Relaxed crystal structures

HgTe (Fm-3m), relaxed in r2SCAN+rVV10:
{"group": "Fm-3m", "cell": {"a": 6.045}, "sites": [["Hg", "4a", 0, 0, 0], ["Te", "4b", 0.5, 0.5, 0.5]]}

PaN (Fm-3m), relaxed in r2SCAN+rVV10:
{"group": "Fm-3m", "cell": {"a": 4.932}, "sites": [["Pa", "4a", 0, 0, 0], ["N", "4b", 0.5, 0.5, 0.5]]}

PaC (Fm-3m), relaxed in PBEsol:
{"group": "Fm-3m", "cell": {"a": 5.027}, "sites": [["Pa", "4a", 0, 0, 0], ["C", "4b", 0.5, 0.5, 0.5]]}
